Relaxed crystal structures

Y3Co6Sn5 (Immm), relaxed in r2SCAN:
{"group": "Immm", "cell": {"a": 4.242, "b": 9.806, "c": 12.529}, "sites": [["Y", "2a", 0, 0, 0], ["Y", "4i", 0, 0, 0.3174], ["Sn", "2d", 0.5, 0, 0.5], ["Co", "4h", 0, 0.2062, 0.5], ["Co", "8l", 0, 0.2746, 0.1076], ["Sn", "8l", 0, 0.3442, 0.3223]]}

Y3Ni4Ga7 (Immm), relaxed in r2SCAN:
{"group": "Immm", "cell": {"a": 4.081, "b": 9.364, "c": 12.251}, "sites": [["Y", "2a", 0, 0, 0], ["Y", "4i", 0, 0, 0.3065], ["Ga", "2d", 0.5, 0, 0.5], ["Ga", "4h", 0, 0.2255, 0.5], ["Ga", "8l", 0, 0.2648, 0.158], ["Ni", "8l", 0, 0.3691, 0.3401]]}

Y3Ru4Zn7 (Immm), relaxed in r2SCAN:
{"group": "Immm", "cell": {"a": 4.259, "b": 9.022, "c": 12.738}, "sites": [["Y", "2a", 0, 0, 0], ["Y", "4i", 0, 0, 0.3019], ["Zn", "2d", 0.5, 0, 0.5], ["Zn", "4h", 0, 0.2197, 0.5], ["Zn", "8l", 0, 0.2751, 0.1368], ["Ru", "8l", 0, 0.3707, 0.327]]}

Y3Ir4Zn7 (Immm), relaxed in r2SCAN:
{"group": "Immm", "cell": {"a": 4.086, "b": 9.802, "c": 12.314}, "sites": [["Y", "2a", 0, 0, 0], ["Y", "4i", 0, 0, 0.2931], ["Zn", "2d", 0.5, 0, 0.5], ["Zn", "4h", 0, 0.1884, 0.5], ["Zn", "8l", 0, 0.2824, 0.1522], ["Ir", "8l", 0, 0.371, 0.3501]]}

Y3Co4Ga7 (Immm), relaxed in r2SCAN:
{"group": "Immm", "cell": {"a": 4.085, "b": 9.296, "c": 12.166}, "sites": [["Y", "2a", 0, 0, 0], ["Y", "4i", 0, 0, 0.3083], ["Ga", "2d", 0.5, 0, 0.5], ["Ga", "4h", 0, 0.2182, 0.5], ["Co", "8l", 0, 0.2749, 0.1104], ["Ga", "8l", 0, 0.3377, 0.3124]]}

Y3Ru6Sn5 (Immm), relaxed in r2SCAN:
{"group": "Immm", "cell": {"a": 4.528, "b": 9.651, "c": 12.847}, "sites": [["Y", "2a", 0, 0, 0], ["Y", "4i", 0, 0, 0.3191], ["Sn", "2d", 0.5, 0, 0.5], ["Ru", "4h", 0, 0.2125, 0.5], ["Ru", "8l", 0, 0.2667, 0.1102], ["Sn", "8l", 0, 0.3444, 0.3156]]}

Y3Ru4Zn2Sn5 (Immm), relaxed in r2SCAN:
{"group": "Immm", "cell": {"a": 4.422, "b": 9.864, "c": 12.926}, "sites": [["Y", "2a", 0, 0, 0], ["Y", "4i", 0, 0, 0.311], ["Sn", "2d", 0.5, 0, 0.5], ["Zn", "4h", 0, 0.2081, 0.5], ["Ru", "8l", 0, 0.2679, 0.109], ["Sn", "8l", 0, 0.3451, 0.3149]]}

Y3Ni2Ru4Sn5 (Immm), relaxed in r2SCAN:
{"group": "Immm", "cell": {"a": 4.476, "b": 9.739, "c": 12.509}, "sites": [["Y", "2a", 0, 0, 0], ["Y", "4i", 0, 0, 0.3165], ["Sn", "2d", 0.5, 0, 0.5], ["Ni", "4h", 0, 0.1991, 0.5], ["Ru", "8l", 0, 0.2692, 0.1082], ["Sn", "8l", 0, 0.3444, 0.3228]]}
